Relaxed structures: Sc3AlO

In Sc3AlO, a fraction x of the Al atoms was replaced by Fe. Every composition used one cell of 10 atoms with 2 of these sites, and the atoms and the lattice relaxed.

Sc6AlFeO2 (Fm-3m), spin-polarized, relaxed in PBEsol:
{"group": "Fm-3m", "cell": {"a": 8.643}, "sites": [["Al", "4b", 0, 0, 0.5], ["Fe", "4a", 0, 0, 0], ["O", "8c", 0.25, 0.25, 0.25], ["Sc", "24d", 0, 0.25, 0.25]]}

Sc3FeO (Pm-3m), spin-polarized, relaxed in PBEsol:
{"group": "Pm-3m", "cell": {"a": 4.278}, "sites": [["Fe", "1a", 0, 0, 0], ["O", "1b", 0.5, 0.5, 0.5], ["Sc", "3c", 0, 0.5, 0.5]]}
